Relaxed structures from a DFT study of the aqueous cleavage of the Ge-O bond of Ge(OH)3-OGe(OH)3 (a cluster model of GeO2) by H3PO4; 3 further explicit waters

They can include metastable forms and fragments. Learned potentials proposed many of the starting structures.

The reactants' complex (2 Ge, 15 H, 14 O and 1 P atoms, singlet), relaxed in B3LYP-D4 in a continuum of water:
32
pbc="F F F"
O -1.213 -2.074 0.112
Ge -1.067 -1.393 -1.525
O -1.703 -2.673 -2.555
O -2.022 0.092 -1.689
O 0.63 -1.083 -1.958
Ge 1.947 -0.243 -1.122
O 3.398 -0.796 -1.96
O 1.911 -0.635 0.618
O 1.791 1.52 -1.218
O -0.032 2.745 2.1
P -0.826 1.697 1.255
O -0.697 1.92 -0.222
O -2.276 1.799 1.804
O -0.34 0.249 1.672
O 2.395 2.911 1.208
O 1.213 -3.185 1.001
O -3.923 0.463 0.352
H -1.14 -1.36 0.779
H -1.654 -2.459 -3.502
H -1.539 0.847 -1.254
H 4.215 -0.42 -1.59
H 1.781 -1.616 0.775
H 0.865 1.77 -0.955
H 0.941 2.846 1.798
H 0.562 -0.035 1.314
H -2.968 1.261 1.263
H 3.018 2.422 1.769
H 2.362 2.41 0.363
H 1.602 -3.82 0.38
H 0.314 -2.998 0.65
H -4.172 -0.379 0.763
H -3.369 0.219 -0.426

The products' complex (2 Ge, 15 H, 14 O and 1 P atoms, singlet), relaxed in B3LYP-D4 in a continuum of water:
32
pbc="F F F"
O -3.457 1.355 2.05
Ge -2.493 0.381 0.934
O -1.117 -0.427 1.746
O -3.606 -0.874 0.39
O -1.907 1.419 -0.384
Ge 1.446 2.086 0.392
O 0.066 3.164 0.258
O 2.95 3.006 0.47
O 1.198 0.976 1.75
O 1.82 -0.227 -3.182
P 1.104 -0.167 -1.757
O 1.698 1.162 -1.126
O 1.53 -1.356 -0.919
O -0.368 -0.026 -2.023
O 2.867 -1.066 1.439
O -0.313 -2.488 0.379
O -2.027 -2.115 -1.522
H -2.933 2.033 2.509
H -0.298 0.142 1.782
H -3.193 -1.404 -0.333
H -0.752 2.636 0.059
H 3.793 -0.798 1.334
H 1.874 0.233 1.737
H 2.774 -0.418 -3.147
H 2.53 -1.216 0.523
H 0.49 -2.068 -0.132
H -1.351 0.897 -1.032
H 3.015 3.544 1.277
H -1.034 -2.537 -0.334
H -0.628 -1.746 1.002
H -2.214 -2.723 -2.254
H -1.466 -1.38 -1.884

An intermediate (2 Ge, 15 H, 14 O and 1 P atoms, singlet), relaxed in B3LYP-D4 in a continuum of water:
32
pbc="F F F"
O -0.271 -2.195 1.533
Ge 0.644 -0.822 2.171
O -0.447 0.491 2.717
O 1.501 -1.31 3.646
O 1.782 -0.113 1.047
Ge 1.703 0.539 -0.626
O 1.418 2.31 -0.844
O 3.529 0.769 -0.77
O 1.541 -0.666 -1.966
O -1.598 1.951 0.864
P -1.617 1.085 -0.447
O -2.811 0.095 -0.406
O -1.984 2.036 -1.604
O -0.306 0.348 -0.598
O 0.265 -2.883 -0.973
O -2.915 -1.648 1.429
O -0.114 3.132 -2.857
H -0.05 -2.426 0.578
H -1.081 0.204 3.395
H 1.918 -2.184 3.559
H 2.273 2.771 -0.812
H 4.01 -0.011 -0.454
H 2.42 -0.862 -2.329
H -1.172 1.464 1.638
H -2.849 -0.616 0.349
H -1.221 2.497 -2.157
H -0.568 -2.994 -1.456
H 0.71 -2.111 -1.402
H -1.973 -1.948 1.516
H -3.418 -2.428 1.148
H 0.591 2.864 -2.208
H 0.09 2.66 -3.68
